Relaxed point defects in BiAs2S4 (P1)

Each is one defect in a periodic cell, named by the atoms that it adds and removes. Nearby atoms may have rearranged, and its site needn't be the most stable one. Unless it was free, the lattice is the bulk crystal's, which may come from another functional.

One interstitial C atom (As16Bi8CS32, charge +1, atomic moments summing to 0.6 μB), loosely relaxed in r2SCAN+rVV10:
57
Lattice="-0.6215 -9.0946 7.062 -9.2768 7.0802 -0.2855 -8.9461 -4.7696 -7.2453" pbc="T T T"
S -12.657 0.066 -5.483
S -17.069 1.052 -5.296
S -10.938 -2.886 -5.247
As -13.167 -3.363 -4.943
As -6.505 -3.233 -4.883
As -10.641 -0.582 -4.668
C -7.82 -4.469 -4.222
As -14.019 -1.169 -4.103
As -7.282 -1.018 -3.973
As -9.378 -7.065 -3.64
S -15.751 -4.081 -3.071
S -10.793 2.333 -3.129
S -8.617 -4.226 -2.746
S -14.442 1.926 -2.546
S -12.695 -1.075 -2.261
S -7.436 1.774 -2.332
S -5.978 -1.482 -2.191
Bi -12.728 3.893 -2.203
S -11.377 -8.5 -1.922
S -12.444 -4.746 -1.853
Bi -8.712 -10.034 -1.558
S -7.264 -7.288 -1.252
As -9.59 1.967 -1.256
As -14.795 -4.716 -1.132
S -9.554 -0.293 -1.146
S -14.666 -6.99 -0.997
As -7.205 -5.064 -1.036
S -3.057 -0.191 -0.904
Bi -10.95 -2.831 -0.832
Bi -13.967 0.16 -0.378
S -17.274 -5.011 -0.189
Bi -6.925 -0.054 -0.194
Bi -12.181 -6.778 -0.078
Bi -0.547 0.006 0.05
S -12.04 2.083 0.091
S -9.744 -5.115 0.205
S -5.371 2.103 0.442
S -9.917 -8.781 0.896
S -5.44 -1.901 1.139
S -12.222 -1.567 1.116
S -6.364 -9.164 1.642
S -8.817 -1.917 2.001
As -9.144 -5.504 2.339
S -13.221 -4.641 2.256
S -6.895 -4.774 2.415
S -2.254 -1.822 2.372
As -2.099 -5.392 2.496
S -9.267 2.643 2.452
As -6.765 -2.4 2.821
As -4.472 -9.557 2.889
As -10.119 -3.351 3.225
As -3.487 -3.477 3.346
S -4.602 -6.644 3.967
S -1.336 -7.337 5.017
Bi -6.546 -5.24 5.087
S -9.123 -3.7 5.205
As -3.521 -7.025 5.913

One interstitial C atom (As16Bi8CS32, charge +3, atomic moments summing to 0.6 μB), relaxed in r2SCAN+rVV10:
57
Lattice="-0.6215 -9.0946 7.062 -9.2768 7.0802 -0.2855 -8.9461 -4.7696 -7.2453" pbc="T T T"
S -10.91 -2.852 -5.295
S -16.623 1.069 -5.348
S -12.765 0.088 -5.176
As -13.064 -3.481 -5.014
As -6.806 -2.804 -4.72
As -10.737 -0.656 -4.484
C -7.524 -4.523 -4.209
As -14.137 -1.384 -4.155
As -8.96 -7.164 -3.744
As -7.468 -0.076 -3.46
S -15.64 -4.465 -3.219
S -10.994 2.521 -3.12
S -8.588 -4.338 -2.882
S -7.476 1.903 -2.226
S -5.276 -5.268 -2.069
S -12.236 -4.963 -2.052
S -11.018 -8.537 -1.98
S -13.413 -1.633 -1.986
S -6.176 -1.199 -1.971
Bi -3.739 -3.197 -1.877
Bi -8.352 -10.264 -1.663
As -14.447 -4.967 -1.3
S -14.466 -7.209 -1.098
S -9.706 -0.176 -1.109
As -9.972 2.052 -1.127
Bi -11.107 -2.749 -0.997
As -7.331 -4.904 -0.946
S -2.837 -0.225 -0.914
S -7.472 -7.122 -0.761
Bi -11.915 -6.972 -0.101
S -16.992 -5.106 -0.126
Bi -0.34 -0.081 0.019
Bi -4.909 -6.969 0.088
Bi -7.002 0.076 0.146
S -12.028 2.137 0.085
S -9.862 -5.001 0.232
S -5.197 2.04 0.317
S -10.028 -8.803 1.091
S -12.334 -1.779 1.148
S -5.435 -1.806 1.209
S -6.503 -8.884 1.874
S -8.811 -1.985 2.009
S -14.214 -4.888 2.186
S -6.826 -4.826 2.244
As -9.079 -5.551 2.276
S -1.837 -1.854 2.308
S -9.013 2.495 2.321
As -1.898 -5.41 2.473
As -4.647 -9.627 2.929
As -6.78 -2.409 2.87
As -10.077 -3.466 3.245
As -3.163 -3.416 3.33
S -4.36 -6.754 3.885
Bi -6.286 -5.283 4.848
S -1.118 -7.408 5.034
S -8.969 -3.75 5.176
As -3.341 -7.072 5.917

One interstitial P atom (As16Bi8PS32, charge -1), loosely relaxed in r2SCAN+rVV10:
57
Lattice="-0.6215 -9.0946 7.062 -9.2768 7.0802 -0.2855 -8.9461 -4.7696 -7.2453" pbc="T T T"
S -16.575 0.486 -6.339
S -13.102 0.3 -5.613
S -11.061 -2.703 -5.116
As -13.26 -3.144 -4.818
As -8.567 -7.429 -4.468
As -10.881 -0.461 -4.453
As -6.723 -3.482 -4.26
As -14.204 -0.926 -4.13
As -7.041 -1.092 -3.391
S -8.562 -4.493 -3.197
S -10.852 2.536 -3.183
S -15.847 -4.15 -2.787
P -9.281 -1.347 -2.737
S -14.428 1.993 -2.502
S -12.857 -1.065 -2.271
S -7.493 1.83 -2.179
S -10.744 -8.275 -2.064
S -12.41 -4.822 -1.953
Bi -3.558 -3.054 -1.791
S -14.345 -7.24 -1.656
S -6.263 -1.787 -1.389
S -7.352 -7.175 -1.26
As -7.315 -4.93 -1.311
As -9.626 2.25 -1.313
As -14.654 -4.996 -1.124
S -9.711 -0.114 -1.097
S -2.948 -0.114 -1.088
Bi -11.021 -2.864 -0.898
Bi -8.544 -10.035 -0.835
Bi -11.957 -6.971 -0.181
Bi -4.923 -7.069 -0.02
Bi -0.49 -0.097 0.095
S -12.124 2.022 0.096
S -9.815 -5.092 0.186
Bi -7.043 0.087 0.294
S -5.27 2.01 0.368
S -8.007 -12.215 0.66
S -6.116 -9.378 0.712
S -9.988 -8.695 1.19
S -12.299 -1.652 1.222
S -5.516 -1.504 1.786
S -1.696 -2.068 2.015
S -9.034 -1.836 1.952
S -9.02 2.092 1.967
As -9.107 -5.405 2.337
S -13.713 -4.641 2.341
As -1.947 -5.573 2.378
As -4.878 -9.512 2.583
S -6.944 -4.557 2.56
As -10.33 -3.352 3.091
As -7.103 -2.228 3.147
As -2.996 -3.481 3.283
S -4.576 -6.28 4.172
S -9.295 -3.645 5.064
S -1.186 -7.136 5.278
Bi -6.667 -5.11 5.472
As -3.432 -6.93 5.999

One interstitial P atom (As16Bi8PS32, charge +1), relaxed in r2SCAN+rVV10:
57
Lattice="-0.6215 -9.0946 7.062 -9.2768 7.0802 -0.2855 -8.9461 -4.7696 -7.2453" pbc="T T T"
S -16.363 0.537 -6.267
S -13.171 0.338 -5.128
As -17.797 -0.311 -4.79
As -13.327 -3.242 -4.725
S -11.123 -2.455 -4.584
As -11.161 -0.011 -4.132
As -14.418 -1.124 -3.902
As -7.577 -2.176 -3.532
S -15.728 -4.663 -3.409
S -8.601 -4.253 -2.998
S -10.945 2.74 -2.936
Bi -17.549 -2.953 -2.431
S -12.361 -5.094 -2.33
S -10.616 -8.172 -2.129
S -7.51 1.931 -1.988
Bi -10.899 -2.944 -1.88
S -13.362 -1.453 -1.949
S -14.272 -7.495 -1.761
S -5.297 -5.1 -1.847
S -6.386 -1.837 -1.685
As -14.564 -5.285 -1.584
S -9.731 -0.229 -1.198
As -9.768 2.068 -1.167
Bi -3.754 -3.111 -1.139
As -7.477 -4.884 -0.967
S -2.559 -0.116 -1.043
S -7.615 -7.112 -0.879
Bi -11.832 -6.945 -0.154
Bi -7.294 -0.014 -0.05
S -10.101 -4.962 0.229
S -12.223 1.85 0.197
S -8.318 -11.059 0.297
Bi -5.081 -7.002 0.304
S -4.983 1.803 0.369
P -15.664 -3.358 0.533
S -5.21 -1.833 1.203
S -10.372 -8.578 1.33
S -12.576 -1.567 1.38
S -8.696 -2.098 1.625
S -1.54 -1.991 1.856
As -15.522 -5.226 1.955
S -6.876 -4.996 2.01
S -9.078 2.13 1.954
As -9.104 -5.554 2.216
S -6.759 -8.889 2.271
As -2.107 -5.468 2.544
As -6.71 -2.69 2.594
S -13.667 -4.385 2.878
As -10.045 -3.363 2.988
As -4.674 -9.076 3.331
As -2.936 -3.19 3.272
S -4.47 -6.171 4.321
S -10.346 -0.162 4.53
S -8.881 -3.504 4.903
As -3.15 -6.876 5.981
Bi -6.611 -5.193 6.034
Bi -0.689 -9 6.895

One interstitial P atom (As16Bi8PS32, charge +3), loosely relaxed in r2SCAN+rVV10:
57
Lattice="-0.6215 -9.0946 7.062 -9.2768 7.0802 -0.2855 -8.9461 -4.7696 -7.2453" pbc="T T T"
S -16.633 0.646 -6.019
P -14.941 1.933 -5.526
S -12.767 -0.102 -5.346
S -10.649 -6.527 -4.971
As -13.271 -3.482 -4.877
S -10.991 -2.904 -4.704
As -6.447 -2.931 -4.721
As -10.832 -0.469 -4.32
As -14.227 -1.325 -4.064
As -8.711 -6.885 -3.883
As -7.319 -0.155 -3.447
S -15.707 -4.411 -3.097
S -11.026 2.415 -3.132
S -8.598 -4.486 -2.969
S -7.488 1.817 -2.18
S -12.565 -5.225 -2.103
S -5.279 -5.19 -2.089
S -13.235 -1.517 -2.064
Bi -8.461 -9.918 -1.981
S -11.025 -8.43 -1.962
Bi -10.922 -3.168 -1.907
Bi -3.693 -3.144 -1.904
S -6.087 -1.217 -1.899
As -7.397 -4.908 -1.057
As -14.664 -4.609 -1.123
S -9.719 -0.332 -1.109
As -10.002 1.873 -1.131
S -7.457 -7.142 -0.799
S -2.708 -0.128 -0.795
S -14.936 -6.94 -0.505
Bi -9.731 -13.713 -0.187
Bi -4.828 -6.979 0.111
Bi -11.821 -6.948 0.091
S -12.062 2.146 0.083
Bi -7.039 0.008 0.172
S -7.887 -11.548 0.338
S -9.998 -5.025 0.292
S -5.177 1.946 0.356
S -12.321 -1.677 1.012
S -10.113 -8.776 1.157
S -5.407 -1.849 1.239
S -6.354 -8.798 2
S -8.715 -2.016 1.996
S -13.934 -4.688 2.154
S -9.029 2.4 2.249
S -6.894 -4.91 2.306
As -9.204 -5.528 2.35
As -1.928 -5.374 2.48
As -6.718 -2.534 2.875
As -4.366 -9.358 2.957
As -10.126 -3.351 3.203
As -3.073 -3.267 3.307
S -4.35 -6.643 4.009
Bi -6.388 -5.338 4.937
S -1.12 -7.262 4.951
S -9.069 -3.673 5.144
As -3.248 -6.989 5.985

One interstitial P atom (As16Bi8PS32, charge +5), loosely relaxed in r2SCAN+rVV10:
57
Lattice="-0.6215 -9.0946 7.062 -9.2768 7.0802 -0.2855 -8.9461 -4.7696 -7.2453" pbc="T T T"
S -16.539 0.67 -6.056
S -12.957 0.228 -5.313
S -10.665 -6.427 -5.058
As -13.418 -3.258 -4.911
S -11.164 -2.7 -4.738
As -10.983 -0.299 -4.362
As -14.35 -1.094 -4.082
As -8.737 -6.724 -3.9
As -5.877 -3.386 -3.818
As -7.345 -0.211 -3.48
S -15.77 -4.493 -3.168
S -8.551 -4.47 -3.024
S -10.846 2.39 -3.009
S -5.189 -4.899 -2.276
S -7.509 1.8 -2.331
S -12.64 -5.132 -2.186
Bi -8.533 -10.121 -2.056
S -10.905 -8.294 -2.086
S -13.345 -1.352 -2.085
S -5.953 -1.108 -1.975
Bi -11.13 -2.896 -1.93
Bi -12.59 3.902 -1.865
S -9.574 -0.499 -1.251
As -14.619 -4.552 -1.243
As -9.873 1.712 -1.076
S -7.405 -7.23 -0.994
As -7.587 -5.022 -1.019
S -2.996 -0.052 -0.812
S -14.935 -6.828 -0.631
Bi -0.457 -0.064 -0.149
Bi -11.766 -6.918 -0.031
S -9.893 -5.004 0.103
Bi -6.964 0.014 0.139
S -12.003 1.887 0.059
S -5.307 2.115 0.302
Bi -4.961 -7.172 0.403
S -8.197 -11.988 0.745
P -16.308 -6.494 0.921
S -12.316 -1.811 0.897
S -10.193 -8.767 1.096
S -5.38 -1.82 1.238
S -6.324 -9.147 1.834
S -8.735 -2.01 1.953
As -9.166 -5.583 2.212
S -6.925 -4.917 2.19
S -9.044 2.343 2.298
S -13.562 -4.826 2.366
As -1.975 -5.359 2.533
As -6.745 -2.535 2.83
As -4.338 -9.527 2.915
As -10.135 -3.434 3.059
As -3.072 -3.193 3.243
S -4.424 -6.59 3.87
S -1.264 -7.403 4.859
Bi -6.449 -5.325 4.851
S -9.193 -3.814 5.05
As -3.344 -6.932 5.865

One interstitial P atom (As16Bi8PS32, atomic moments summing to 0.6 μB), loosely relaxed in r2SCAN+rVV10:
57
Lattice="-0.6215 -9.0946 7.062 -9.2768 7.0802 -0.2855 -8.9461 -4.7696 -7.2453" pbc="T T T"
Bi -9.025 -4.849 -7.008
S -16.71 0.6 -5.822
S -12.917 0.06 -5.193
S -11.07 -2.889 -4.979
As -13.251 -3.45 -4.901
As -6.535 -3.192 -4.452
As -10.885 -0.585 -4.405
As -14.282 -1.343 -4.017
As -8.826 -7.057 -3.927
As -7.199 -0.802 -3.734
S -10.808 2.859 -3.153
S -15.819 -4.429 -3.06
S -8.73 -4.459 -2.884
S -7.515 1.932 -2.29
S -5.519 -0.745 -2.205
S -12.642 -5.293 -2.121
S -5.289 -5.102 -2.107
S -13.177 -1.509 -2.083
S -11.228 -8.564 -1.889
Bi -8.597 -10.079 -1.85
P -8.897 -1.287 -1.823
Bi -3.727 -3.021 -1.7
Bi -10.936 -3.262 -1.391
As -9.527 2.478 -1.302
As -14.71 -4.935 -1.131
As -7.412 -4.893 -1.095
S -10.027 0.206 -1.006
S -14.866 -7.181 -0.771
S -7.404 -7.146 -0.843
S -2.749 -0.278 -0.82
Bi -6.847 -0.016 -0.061
Bi -12.238 -7.034 -0.018
Bi -4.878 -6.995 0.035
S -12.085 2.238 0.066
S -9.986 -5.21 0.276
S -5.257 2.033 0.376
S -8.031 -11.851 0.58
S -11.91 -1.915 0.84
S -5.327 -1.857 1.075
S -10.21 -8.785 1.152
S -6.053 -9.033 1.476
S -8.658 -1.909 1.862
S -14.013 -4.879 2.189
S -6.819 -4.786 2.344
As -13.514 -2.532 2.318
S -1.884 -1.849 2.345
As -9.287 -5.374 2.402
As -2.141 -5.393 2.425
S -9.187 2.321 2.408
As -6.669 -2.447 2.779
As -10.089 -3.112 3.19
As -3.234 -3.355 3.377
S -4.491 -6.752 4.018
S -1.179 -7.374 5.031
Bi -6.392 -5.208 5.003
S -8.864 -3.477 5.046
As -3.334 -7.134 5.957

One interstitial P atom (As16Bi8PS32, charge +2, atomic moments summing to 0.6 μB), loosely relaxed in r2SCAN+rVV10:
57
Lattice="-0.6215 -9.0946 7.062 -9.2768 7.0802 -0.2855 -8.9461 -4.7696 -7.2453" pbc="T T T"
S -11.024 -2.754 -5.294
S -12.823 0.185 -5.319
S -16.765 0.794 -5.29
As -13.179 -3.352 -4.999
As -6.467 -2.975 -4.871
As -10.791 -0.515 -4.565
P -8.248 -4.404 -4.471
As -14.151 -1.229 -4.107
As -7.276 -0.761 -3.923
As -9.163 -7.309 -3.747
S -15.695 -4.202 -3.165
S -10.83 2.433 -3.14
S -8.775 -4.313 -2.521
S -7.446 1.8 -2.334
S -5.232 -5.139 -2.175
S -6.012 -1.375 -2.153
S -13.062 -1.383 -2.135
Bi -12.788 3.9 -2.146
S -11.274 -8.562 -1.982
S -12.322 -4.854 -1.985
Bi -8.536 -10.107 -1.669
S -9.566 -0.311 -1.297
As -9.636 1.953 -1.267
As -14.582 -4.757 -1.242
S -14.607 -7.014 -1.045
S -7.38 -7.143 -0.888
As -7.197 -4.937 -0.905
Bi -10.961 -2.825 -0.865
S -2.965 -0.147 -0.885
S -17.086 -4.954 -0.202
Bi -12.083 -6.884 -0.131
Bi -6.989 -0.006 -0.14
Bi -4.756 -6.939 -0.002
Bi -0.484 0.063 0.007
S -12.001 2.047 0.029
S -9.845 -5.077 0.298
S -5.321 2.09 0.326
S -10.045 -8.759 0.992
S -5.46 -1.859 1.123
S -12.2 -1.583 1.126
S -6.297 -9.011 1.7
S -8.833 -1.933 2.003
S -13.491 -4.69 2.232
S -2.003 -1.901 2.293
As -9.151 -5.517 2.379
As -2.112 -5.455 2.445
S -6.89 -4.78 2.379
S -9.182 2.399 2.364
As -6.771 -2.4 2.815
As -4.43 -9.529 2.919
As -10.122 -3.374 3.237
As -3.368 -3.45 3.294
S -4.561 -6.632 3.966
S -1.265 -7.31 5.025
Bi -6.523 -5.224 5.048
S -9.104 -3.672 5.207
As -3.504 -6.968 5.943

One interstitial P atom (As16Bi8PS32, charge +4, atomic moments summing to 0.6 μB), loosely relaxed in r2SCAN+rVV10:
57
Lattice="-0.6215 -9.0946 7.062 -9.2768 7.0802 -0.2855 -8.9461 -4.7696 -7.2453" pbc="T T T"
S -16.586 0.538 -5.959
P -14.953 1.841 -5.688
S -13.003 0.017 -5.267
S -10.624 -6.484 -4.927
As -13.298 -3.435 -4.878
As -6.392 -3.057 -4.613
S -11.052 -2.769 -4.639
As -10.97 -0.345 -4.255
As -14.365 -1.351 -4.021
As -8.731 -6.772 -3.748
As -7.284 -0.042 -3.487
S -15.731 -4.501 -3.065
S -11.01 2.4 -3.116
S -8.613 -4.491 -3.004
S -7.43 1.871 -2.204
S -12.615 -5.193 -2.099
S -5.261 -5.156 -2.117
Bi -8.435 -9.966 -2.017
S -10.981 -8.425 -1.961
Bi -3.664 -3.106 -1.968
S -13.366 -1.547 -2.025
S -6.068 -1.192 -1.973
Bi -11.043 -3.028 -1.82
S -9.687 -0.394 -1.239
As -7.367 -4.849 -1.095
As -14.637 -4.617 -1.123
As -10.026 1.82 -1.119
S -7.446 -7.073 -0.776
S -2.698 -0.105 -0.72
S -14.97 -6.991 -0.627
Bi -0.146 0.077 -0.014
Bi -11.818 -6.923 0.056
Bi -6.996 -0.004 0.146
S -12.004 2.14 0.101
Bi -4.866 -6.933 0.161
S -10.006 -5.018 0.262
S -5.177 1.959 0.341
S -8 -11.535 0.617
S -12.253 -1.657 0.93
S -10.24 -8.802 1.189
S -5.388 -1.849 1.212
S -6.252 -8.823 1.95
S -8.721 -2.029 1.984
S -13.829 -4.732 2.11
S -6.877 -4.921 2.237
As -9.187 -5.57 2.305
S -8.998 2.363 2.297
As -1.893 -5.413 2.507
As -6.72 -2.559 2.837
As -4.262 -9.393 2.89
As -10.104 -3.405 3.183
As -3.025 -3.294 3.303
S -4.297 -6.683 4.005
Bi -6.325 -5.323 4.866
S -1.098 -7.293 4.997
S -9.072 -3.745 5.133
As -3.227 -6.968 6.012

One interstitial P atom (As16Bi8PS32, charge -3), relaxed in r2SCAN+rVV10:
57
Lattice="-0.6215 -9.0946 7.062 -9.2768 7.0802 -0.2855 -8.9461 -4.7696 -7.2453" pbc="T T T"
P -15.72 2.114 -6.371
S -12.803 -0.255 -5.778
S -16.03 0.3 -5.455
As -12.137 -3.689 -4.858
As -14.044 -2.076 -4.948
As -15.078 3.497 -4.587
As -7.249 -1.477 -4.101
As -11.327 0.017 -4.077
As -8.792 -6.869 -4.03
S -10.635 -2.286 -3.912
S -15.392 -4.4 -3.711
S -11.269 3.195 -3.176
S -8.711 -4.852 -2.934
Bi -17.245 -2.807 -2.488
S -14.036 -7.402 -2.283
S -7.593 1.952 -2.303
S -12.28 -4.917 -1.996
S -10.673 -8.641 -1.795
As -14.557 -5.263 -1.808
S -7.142 -1.901 -1.833
S -13.717 -1.55 -1.821
S -5.527 -5.198 -1.583
S -10.165 0.237 -1.259
Bi -4.436 -2.668 -1.054
S -2.773 -0.282 -1.09
As -10.345 2.57 -1.142
Bi -11.457 -2.584 -1.034
As -7.711 -5.056 -0.884
S -7.705 -7.247 -0.284
Bi -7.715 0.337 -0.273
Bi -11.961 -7.113 -0.101
As -2.921 1.674 -0.072
Bi -9.411 -13.268 -0.041
S -7.923 -10.974 0.062
S -5.231 1.963 0.114
Bi -5.101 -6.952 0.345
S -3.004 -4.521 0.33
S -10.464 -4.997 0.621
S -14.024 -4.774 1.196
S -5.282 -1.637 1.185
S -8.857 -2.085 1.501
S -12.305 -1.717 1.471
S -8.869 2.2 1.623
S -10.293 -8.34 1.73
S -1.188 -1.398 1.65
As -10.695 1.035 2.224
S -6.889 -4.763 2.291
As -6.854 -2.489 2.571
S -6.253 -9.012 2.689
As -9.805 -5.368 2.74
As -13.576 -3.096 2.659
As -10.152 -2.886 3.288
As -2.934 -4.267 3.546
S -4.137 -6.132 4.089
S -9.984 0.112 4.157
Bi -6.467 -5.178 4.934
S -8.788 -3.099 5.062
